Relaxed structures from a DFT study of Co(EtCp)2 adsorbed on Al/Co-terminated CoAl(110) precovered with 1.9 CH3CH(CH2)CH3 per nm²

They can include metastable forms and reference structures, such as a clean host or a free molecule. Learned potentials proposed many of the starting structures, and made any amorphous part.

A slab (Al56C26Co57H45, net moment 0.4 μB), relaxed in rev-vdW-DF2 with the first 56 atoms held:
184
Lattice="13.9062 0 0 -4.6354 11.472 0 0 0 27.5" pbc="T T F"
Al 0 0 6
Al 6.953 0 6
Co 4.635 0.819 6
Co 11.589 0.819 6
Al 2.318 1.639 6
Al 9.271 1.639 6
Co 0 2.458 6
Co 6.953 2.458 6
Al 4.635 3.278 6
Al 11.589 3.278 6
Co 2.318 4.097 6
Co 9.271 4.097 6
Al 0 4.917 6
Al 6.953 4.917 6
Co -2.318 5.736 6
Co 4.635 5.736 6
Al 2.318 6.555 6
Al 9.271 6.555 6
Co 0 7.375 6
Co 6.953 7.375 6
Al -2.318 8.194 6
Al 4.635 8.194 6
Co 2.318 9.014 6
Co 9.271 9.014 6
Al 0 9.833 6
Al 6.953 9.833 6
Co -2.318 10.653 6
Co 4.635 10.653 6
Al 3.477 0 8.007
Al 10.43 0 8.007
Co 1.159 0.819 8.007
Co 8.112 0.819 8.007
Al 5.794 1.639 8.007
Al 12.747 1.639 8.007
Co 3.477 2.458 8.007
Co 10.43 2.458 8.007
Al 1.159 3.278 8.007
Al 8.112 3.278 8.007
Co -1.159 4.097 8.007
Co 5.794 4.097 8.007
Al 3.477 4.917 8.007
Al 10.43 4.917 8.007
Co 1.159 5.736 8.007
Co 8.112 5.736 8.007
Al -1.159 6.555 8.007
Al 5.794 6.555 8.007
Co 3.477 7.375 8.007
Co 10.43 7.375 8.007
Al 1.159 8.194 8.007
Al 8.112 8.194 8.007
Co -1.159 9.014 8.007
Co 5.794 9.014 8.007
Al -3.477 9.833 8.007
Al 3.477 9.833 8.007
Co 1.159 10.653 8.007
Co 8.112 10.653 8.007
Co 4.644 0.813 9.999
Co 11.578 0.82 10.005
Al 9.273 1.638 10.025
Al 2.313 1.653 9.995
Co -0.002 2.461 9.982
Co 6.941 2.457 9.992
Al 4.643 3.293 10.035
Al 11.599 3.283 10.015
Co 2.314 4.096 9.995
Co 9.276 4.099 10.001
Al -0.009 4.899 10.042
Al 6.95 4.91 10.014
Co -2.308 5.74 9.988
Co 4.646 5.738 9.998
Al 2.321 6.536 9.998
Al 9.269 6.553 10.023
Co -0.012 7.37 9.997
Co 6.943 7.372 10.004
Al -2.303 8.202 10.035
Al 4.644 8.206 10.023
Co 2.315 9.019 9.987
Co 9.275 9.022 9.994
Al 0.007 9.828 10.025
Al 6.955 9.833 10.013
Co -2.307 10.641 10.001
Co 4.638 10.658 9.996
Al 2.303 11.461 10.037
Al 9.266 11.456 10.023
Co 1.175 0.828 11.921
Co 8.091 0.777 11.943
Co 3.464 2.475 11.931
Co 3.48 7.348 11.916
Co 10.474 7.392 11.947
Al 3.443 0.076 12.014
Al 12.814 1.559 12.009
Co 10.522 2.5 12.028
Al 8.176 3.181 12.02
Co 5.878 4.125 12.044
Al 10.396 4.987 12.031
Co 8.055 5.643 12.031
Co 1.166 5.701 11.952
Al 1.213 8.094 11.998
Al 8.174 8.101 12.011
Co 5.882 9.034 12.017
Al 3.496 9.799 12.047
Co 8.053 10.577 12.043
Al 10.405 0.036 12.083
Al 5.787 1.659 12.086
Al 1.133 3.271 12.134
Co -1.274 4.01 12.077
Al 3.485 4.909 12.112
Al -1.139 6.513 12.112
Al 5.768 6.585 12.085
Co -1.073 9.047 12.079
Al -3.486 9.848 12.086
Co 1.099 10.612 12.111
H 10.716 2.59 13.708
C 6.666 5.298 13.694
C -0.323 10.12 13.711
C 6.644 10.224 13.687
C 11.647 3.325 13.764
H -0.818 9.035 13.754
H 6.302 9.147 13.836
H 6.368 4.235 13.933
H 7.795 5.264 13.857
H 7.751 10.146 13.907
C 1.083 10.222 14.233
H 12.372 2.649 14.261
H 1.764 9.376 14.328
H 10.139 0.511 14.439
H 10.784 5.247 14.414
H 5.503 7.077 14.356
C -1.043 11.14 14.542
H -2.121 11.293 14.511
C 6.068 6.224 14.801
C 6 11.07 14.836
C 11.228 4.335 14.872
H 4.141 9.924 14.851
H -0.7 5.237 14.977
H 7.917 7.353 14.988
H 4.507 2.603 15.098
H 4.249 5.05 15.059
C 1.171 11.372 15.113
C 4.52 0.516 15.227
H -2.548 7.979 15.156
H 12.523 0.598 15.299
H 2.11 1.997 15.318
H 9.265 3.449 15.254
H 6.732 0.275 15.55
C 7.198 6.825 15.636
C 4.914 10.27 15.558
C -1.437 4.771 15.65
C 5.065 5.468 15.67
H 9.161 8.929 15.729
C 11.715 0.057 15.817
C 4.216 1.842 15.848
C 10.169 3.748 15.812
H -3.573 10.255 15.762
H 0.061 7.306 15.99
H 5.347 9.378 16.042
Co -0.112 10.122 16.008
H -0.952 3.894 16.114
C 2.749 2.054 16.215
H 5.561 4.637 16.2
H 7.751 6.029 16.164
C -2.731 8.286 16.204
H 10.558 2.856 16.33
C 10.046 9.312 16.252
H 7.529 10.658 16.322
H 4.428 10.882 16.334
H 4.617 6.138 16.421
H 6.813 7.535 16.386
H -1.695 5.478 16.453
H 11.295 0.72 16.59
H 9.871 4.482 16.578
C -0.155 8.152 16.641
H 4.872 1.998 16.722
H 2.604 3.05 16.658
H 10.85 7.366 16.725
C -1.445 8.753 16.82
H 2.399 1.302 16.938
H 9.752 9.544 17.287
H 1.881 8.708 17.416
C 0.81 8.901 17.384
C -1.262 9.879 17.697
C 0.124 9.971 18.041
H -2.042 10.564 18.019
H 0.577 10.733 18.67

A slab (Al56C26Co57H45), relaxed in rev-vdW-DF2 with the first 56 atoms held:
184
Lattice="13.9062 0 0 -4.6354 11.472 0 0 0 27.5" pbc="T T F"
Al 0 0 6
Al 6.953 0 6
Co 4.635 0.819 6
Co 11.589 0.819 6
Al 2.318 1.639 6
Al 9.271 1.639 6
Co 0 2.458 6
Co 6.953 2.458 6
Al 4.635 3.278 6
Al 11.589 3.278 6
Co 2.318 4.097 6
Co 9.271 4.097 6
Al 0 4.917 6
Al 6.953 4.917 6
Co -2.318 5.736 6
Co 4.635 5.736 6
Al 2.318 6.555 6
Al 9.271 6.555 6
Co 0 7.375 6
Co 6.953 7.375 6
Al -2.318 8.194 6
Al 4.635 8.194 6
Co 2.318 9.014 6
Co 9.271 9.014 6
Al 0 9.833 6
Al 6.953 9.833 6
Co -2.318 10.653 6
Co 4.635 10.653 6
Al 3.477 0 8.007
Al 10.43 0 8.007
Co 1.159 0.819 8.007
Co 8.112 0.819 8.007
Al 5.794 1.639 8.007
Al 12.747 1.639 8.007
Co 3.477 2.458 8.007
Co 10.43 2.458 8.007
Al 1.159 3.278 8.007
Al 8.112 3.278 8.007
Co -1.159 4.097 8.007
Co 5.794 4.097 8.007
Al 3.477 4.917 8.007
Al 10.43 4.917 8.007
Co 1.159 5.736 8.007
Co 8.112 5.736 8.007
Al -1.159 6.555 8.007
Al 5.794 6.555 8.007
Co 3.477 7.375 8.007
Co 10.43 7.375 8.007
Al 1.159 8.194 8.007
Al 8.112 8.194 8.007
Co -1.159 9.014 8.007
Co 5.794 9.014 8.007
Al -3.477 9.833 8.007
Al 3.477 9.833 8.007
Co 1.159 10.653 8.007
Co 8.112 10.653 8.007
Al -0.002 0.006 10.004
Co 4.626 0.818 9.99
Co 11.585 0.811 9.984
Al 2.336 1.649 10.036
Al 9.277 1.64 10.006
Co 0.01 2.459 9.988
Co 6.95 2.469 9.999
Al 4.637 3.267 10.013
Al 11.593 3.269 10.025
Co 2.324 4.1 9.977
Co 9.276 4.098 9.995
Al 0.004 4.908 10.003
Al 6.963 4.901 10.034
Co 4.63 5.729 10.001
Co 11.579 5.734 9.995
Al 2.319 6.575 10.026
Al 9.283 6.563 10.04
Co -0.004 7.387 9.989
Co 6.959 7.376 9.992
Al -2.321 8.194 10.023
Al 4.638 8.192 10.017
Co 2.323 9.013 10.003
Co 9.272 9.013 10
Al -0.015 9.824 10.03
Al 6.94 9.821 10.035
Co -2.318 10.65 10.004
Co 4.639 10.64 9.998
Al 2.318 11.469 10.007
Co 1.173 0.819 11.934
Co 8.162 0.81 11.923
Co 1.159 5.716 11.924
Co 1.152 10.61 11.93
Co 8.115 10.641 11.928
Co 10.429 2.435 11.955
Co 5.758 3.991 12.031
Co -1.129 4.068 11.965
Al 3.417 4.958 12.033
Co 8.154 5.727 11.96
Al -1.113 6.481 12.017
Al 5.857 6.454 12.004
Co 3.568 7.389 12.033
Co 10.499 7.397 12.05
Co -1.202 8.946 12.042
Co 5.744 8.931 12.044
Al 3.491 0.013 12.095
Al 5.867 1.537 12.06
Al 12.757 1.612 12.069
Co 3.617 2.522 12.057
Al 1.212 3.262 12.08
Al 8.12 3.26 12.121
Al 10.448 4.899 12.101
Al 1.166 8.168 12.094
Al 8.114 8.189 12.095
Al -3.497 9.864 12.081
Al 3.461 9.865 12.095
Al 5.81 11.447 12.109
C 4.345 3.567 13.698
H 5.441 4.039 13.691
C -2.584 8.643 13.697
C 4.365 8.566 13.687
H -1.449 8.565 13.829
H 3.999 7.496 13.851
H 5.468 8.468 13.915
H -2.928 7.602 13.965
H 3.77 4.465 14.065
H 3.162 10.31 14.375
H -3.324 10.621 14.362
H -0.235 3.483 14.557
H 2.536 1.632 14.718
H 5.015 1.794 14.764
H 8.719 9.015 14.755
C 3.733 9.453 14.806
C -3.088 9.624 14.805
H 11.355 2.133 14.887
C -1.184 3.913 14.865
C 4.422 2.701 14.989
H 1.942 8.22 15.002
C 11.504 3.194 15.081
H 8.498 4.168 15.078
H 5.537 10.652 15.071
H 9.01 1.738 15.184
C -1.386 5.255 15.317
H -0.633 6.042 15.303
H -1.067 10.26 15.336
C 3.032 2.274 15.461
C 9.54 9.135 15.481
H 2.395 3.167 15.607
C 10.528 4.092 15.629
C 2.736 8.648 15.638
C 4.832 10.06 15.679
H 6.129 3.823 15.782
C 11.168 5.369 15.769
C -1.971 9.863 15.827
C 9.095 3.782 15.93
H 9.698 8.163 15.977
C 8.81 2.293 16.115
C 5.131 3.486 16.102
H 3.245 7.812 16.149
H 10.699 6.264 16.171
H 5.409 9.263 16.18
H 9.207 9.857 16.243
H -1.698 8.917 16.328
H 3.096 1.738 16.423
H 7.755 2.126 16.372
H 4.545 4.382 16.372
H 2.258 9.285 16.4
H 4.402 10.718 16.45
H -2.289 10.581 16.599
H 8.773 4.363 16.811
H 9.432 1.864 16.917
Co 12.174 3.98 16.87
H 5.248 2.873 17.011
H 1.427 5.135 17.197
H 0.609 2.494 17.334
H -0.233 7.064 17.434
C -0.222 2.983 17.838
H 12.117 1.373 17.9
C 12.416 2.393 18.133
C 0.887 5.328 18.139
H 1.364 7.447 18.108
C 0.485 6.799 18.224
C -0.252 4.357 18.255
C 11.597 3.393 18.753
C -1.547 4.596 18.833
H 1.61 5.101 18.945
H 10.566 3.266 19.073
H -1.902 5.547 19.222
H 0.022 7.035 19.193

A slab (Al56C26Co57H45), relaxed in rev-vdW-DF2 with the first 56 atoms held:
184
Lattice="13.9062 0 0 -4.6354 11.472 0 0 0 27.5" pbc="T T F"
Al 0 0 6
Al 6.953 0 6
Co 4.635 0.819 6
Co 11.589 0.819 6
Al 2.318 1.639 6
Al 9.271 1.639 6
Co 0 2.458 6
Co 6.953 2.458 6
Al 4.635 3.278 6
Al 11.589 3.278 6
Co 2.318 4.097 6
Co 9.271 4.097 6
Al 0 4.917 6
Al 6.953 4.917 6
Co -2.318 5.736 6
Co 4.635 5.736 6
Al 2.318 6.555 6
Al 9.271 6.555 6
Co 0 7.375 6
Co 6.953 7.375 6
Al -2.318 8.194 6
Al 4.635 8.194 6
Co 2.318 9.014 6
Co 9.271 9.014 6
Al 0 9.833 6
Al 6.953 9.833 6
Co -2.318 10.653 6
Co 4.635 10.653 6
Al 3.477 0 8.007
Al 10.43 0 8.007
Co 1.159 0.819 8.007
Co 8.112 0.819 8.007
Al 5.794 1.639 8.007
Al 12.747 1.639 8.007
Co 3.477 2.458 8.007
Co 10.43 2.458 8.007
Al 1.159 3.278 8.007
Al 8.112 3.278 8.007
Co -1.159 4.097 8.007
Co 5.794 4.097 8.007
Al 3.477 4.917 8.007
Al 10.43 4.917 8.007
Co 1.159 5.736 8.007
Co 8.112 5.736 8.007
Al -1.159 6.555 8.007
Al 5.794 6.555 8.007
Co 3.477 7.375 8.007
Co 10.43 7.375 8.007
Al 1.159 8.194 8.007
Al 8.112 8.194 8.007
Co -1.159 9.014 8.007
Co 5.794 9.014 8.007
Al -3.477 9.833 8.007
Al 3.477 9.833 8.007
Co 1.159 10.653 8.007
Co 8.112 10.653 8.007
Al 0.001 0.003 10.02
Al 6.948 0.001 10.016
Co 4.629 0.815 9.994
Co 11.588 0.812 9.991
Al 2.307 1.63 10.038
Al 9.263 1.626 10.033
Co 0.008 2.458 9.992
Co 6.962 2.462 10.002
Al 4.631 3.291 10.032
Al 11.579 3.288 10.005
Co 2.314 4.094 9.995
Co 9.257 4.096 10.003
Al -0.002 4.924 10.017
Al 6.951 4.923 10.017
Co 4.636 5.723 9.99
Co 11.581 5.736 9.987
Al 9.26 6.545 10.035
Al 2.31 6.551 10.005
Co 0.004 7.382 9.987
Co 6.968 7.377 9.993
Al -2.314 8.189 10.003
Al 4.636 8.199 9.999
Co 2.315 9.022 9.994
Co 9.273 9.018 9.999
Al 0.013 9.845 10.036
Al 6.97 9.846 10.029
Co -2.321 10.654 10.001
Co 4.63 10.655 10.001
Co 10.415 2.489 11.934
Co -1.177 4.13 11.947
Co 3.431 7.381 11.913
Co 10.419 7.381 11.93
Co -1.161 9.024 11.931
Co 5.802 9.058 11.926
Co 1.083 0.802 12.042
Co 8.021 0.801 12.028
Al 5.733 1.732 12.01
Al 12.691 1.728 12.024
Co 3.442 2.466 11.957
Co 5.835 4.192 12.034
Co 8.025 5.724 12.044
Co 1.155 5.752 11.959
Al 5.721 6.661 12.021
Co 1.214 10.729 12.049
Co 8.159 10.727 12.041
Al 3.474 0.001 12.103
Al 10.423 0.03 12.089
Al 1.139 3.285 12.094
Al 8.123 3.251 12.093
Al 3.471 4.926 12.104
Al 10.413 4.933 12.111
Al -1.17 6.577 12.075
Al 1.144 8.219 12.099
Al 8.107 8.207 12.097
Al -3.457 9.804 12.082
Al 3.489 9.796 12.078
C 7.204 4.545 13.676
C -4.369 11.072 13.677
C 2.601 11.082 13.691
H 7.654 0.671 13.824
H 7.548 5.621 13.846
H 0.638 0.66 13.87
H 6.086 4.633 13.865
H 8.42 11.164 13.866
H 1.525 11.218 13.983
H -3.256 9.273 14.343
H 3.882 9.362 14.292
H 1.121 6.02 14.411
H 8.47 2.895 14.464
H -1.137 4.551 14.693
C 7.791 3.693 14.845
C -3.784 10.148 14.792
C 3.278 10.175 14.765
H 6.046 2.379 14.949
C 1.041 5.05 14.909
H 1.53 8.892 14.982
H 8.28 9.002 15.037
H -1.946 11.309 15.003
H 5.018 11.466 14.99
C -0.155 4.287 15.083
H 11.308 2.774 15.228
H 9.466 5.038 15.205
H -1.61 6.551 15.166
H 13.231 1.217 15.54
C 6.666 3.001 15.616
C 2.098 4.365 15.591
H 10.75 7.306 15.563
C 2.22 9.474 15.617
C -2.747 10.89 15.635
C 4.256 10.979 15.622
H 3.132 4.698 15.655
C 8.991 9.578 15.652
C 8.635 4.577 15.764
C 0.145 3.13 15.875
C -2.137 7.132 15.934
H -1.634 8.108 16.003
H 6.002 3.752 16.079
H 8.427 10.389 16.142
H 1.418 0.249 16.182
H 8.361 0.295 16.183
C 11.621 2.46 16.238
C 1.55 3.183 16.179
H 8.021 5.391 16.188
H 1.622 10.212 16.179
C -0.816 2.046 16.257
H 2.695 8.786 16.336
H 4.776 10.327 16.342
H 7.07 2.36 16.415
H 9.386 8.915 16.438
H -2.285 10.216 16.373
H 10.98 1.615 16.53
H 9.056 3.99 16.596
H 2.098 2.457 16.777
H 11.429 3.291 16.932
Co 0.623 4.836 16.924
H 0.537 7.648 17.005
H -0.534 1.639 17.244
H 11.131 5.491 17.198
C -2.162 6.403 17.276
C 0.411 6.759 17.62
C -0.811 6.037 17.81
H -2.666 7.038 18.03
C 1.457 6.076 18.321
H 2.505 6.367 18.339
C -0.502 4.902 18.639
H -1.214 4.138 18.947
C 0.887 4.935 18.968
H 1.424 4.2 19.561
